Relaxed structures: Zn0.6875Cd0.3125Se/Zn0.8125Cd0.1875Se0.875Te0.125 on Zn0.75Cd0.25Se(001)

Each layer is strained to the substrate's lattice, and an alloy is one quasirandom cell.

Bulk Zn0.8125Cd0.1875Se0.875Te0.125, strained in its (001) plane (3 Cd, 14 Se, 2 Te and 13 Zn atoms), relaxed in r2SCAN+rVV10:
32
Lattice="8.1515 0 0 0 8.1515 0 0 0 11.6326" pbc="T T T"
Zn 4.093 0.07 0.672
Zn 8.133 0.056 0.696
Zn 4.082 4.01 0.7
Zn 8.145 4.019 0.719
Se 2.05 0.131 2.049
Se 6.1 0.141 2.081
Se 2.049 3.943 2.056
Se 6.102 3.935 2.087
Cd 2.138 6.107 3.501
Cd 6.019 6.117 3.534
Zn 2.042 2.047 3.61
Zn 6.106 2.037 3.639
Se 0.002 2.062 5.032
Se 4.07 2.055 5.041
Te 0.018 6.097 5.237
Se 4.061 6.09 5.278
Zn 4.014 0.063 6.496
Zn 0.069 0.158 6.564
Zn 8.128 3.929 6.648
Zn 4.092 4.006 6.584
Se 2.057 0.132 7.962
Se 2.05 3.945 7.96
Te 6.101 0.017 8.058
Se 6.098 4.048 8.057
Zn 2.046 2.044 9.474
Zn 6.115 6.02 9.55
Cd 2.034 6.111 9.457
Zn 6.106 2.124 9.553
Se 0.019 2.053 10.882
Se 4.057 2.056 10.876
Se 4.156 6.099 11.032
Se 8.069 6.098 11.037

A superlattice of the two layers (11 Cd, 45 Se, 3 Te and 37 Zn atoms), relaxed in r2SCAN:
96
Lattice="8.1515 0 0 0 8.1515 0 0 0 34.935" pbc="T T T"
Cd 4.084 0.057 0.768
Zn 8.146 0.147 0.824
Zn 4.078 4.019 0.784
Zn 8.149 3.948 0.852
Se 2.053 4.037 2.223
Se 6.099 4.041 2.239
Se 1.938 0.039 2.281
Se 6.216 0.035 2.304
Zn 2.001 6.109 3.593
Zn 6.155 6.108 3.633
Zn 2.018 2.047 3.663
Zn 6.133 2.049 3.678
Se 4.057 6.218 4.95
Se 4.068 1.949 4.987
Se 0.008 2.053 5.072
Se 0.025 6.101 5.071
Zn 0.022 0.013 6.459
Zn 4.046 0.008 6.463
Zn 0.021 4.066 6.465
Cd 4.034 4.091 6.493
Se 6.113 8.15 7.804
Se 2.031 0.106 7.914
Se 6.23 4.079 7.904
Se 1.903 3.974 8.015
Zn 1.984 2.024 9.493
Cd 6.158 2.013 9.506
Cd 1.992 6.142 9.482
Cd 6.177 6.143 9.497
Se 3.963 2.134 10.952
Se 0.105 2.007 11.106
Se 4.08 6.005 11.052
Se 0.012 6.129 11.205
Cd 4.06 0.02 12.509
Zn 4.054 4.049 12.496
Zn 0.022 4.051 12.513
Zn 0.029 0.011 12.556
Se 2.041 4.082 13.933
Se 6.112 4.065 13.885
Se 6.214 8.143 14.004
Se 1.948 8.13 14.056
Zn 2.012 2.062 15.329
Zn 6.144 2.06 15.306
Zn 2.024 6.076 15.401
Zn 6.134 6.078 15.351
Se 4.086 2.033 16.64
Se 8.146 2.056 16.721
Se 4.09 6.103 16.755
Se 8.142 6.091 16.801
Zn 8.149 0.035 18.127
Zn 4.079 0.051 18.078
Zn 4.092 4.009 18.079
Zn 8.139 4.038 18.155
Se 2.058 0.126 19.484
Se 6.095 0.122 19.489
Se 2.066 3.937 19.467
Se 6.089 3.953 19.507
Cd 2.14 6.094 20.929
Zn 2.048 2.049 21.038
Zn 6.103 2.032 21.043
Cd 6.017 6.121 20.978
Se 4.078 2.05 22.469
Se 8.15 2.059 22.454
Te 0.022 6.092 22.673
Se 4.057 6.088 22.715
Zn 4.018 0.06 23.934
Zn 0.07 0.156 23.998
Zn 4.095 4.002 24.016
Zn 8.127 3.922 24.086
Se 2.059 0.133 25.398
Se 2.053 3.942 25.399
Te 6.102 0.016 25.5
Se 6.096 4.048 25.502
Zn 2.05 2.041 26.918
Cd 2.04 6.114 26.895
Zn 6.098 2.12 27
Zn 6.11 6.022 27.004
Se 0.02 2.047 28.319
Se 4.052 2.055 28.334
Se 4.153 6.104 28.494
Se 8.074 6.108 28.48
Zn 4.096 0.075 29.78
Zn 8.135 0.062 29.786
Zn 0.004 4.02 29.778
Zn 4.072 4.011 29.797
Se 6.121 3.923 31.15
Se 2.045 0.14 31.155
Se 6.109 0.153 31.19
Se 2.03 3.951 31.153
Cd 2.098 6.116 32.614
Cd 6.054 6.096 32.596
Zn 2.018 2.058 32.721
Zn 6.135 2.064 32.753
Se 4.071 2.147 34.104
Se 0.005 2.052 34.198
Se 4.082 6.001 34.31
Te 8.145 6.118 34.378
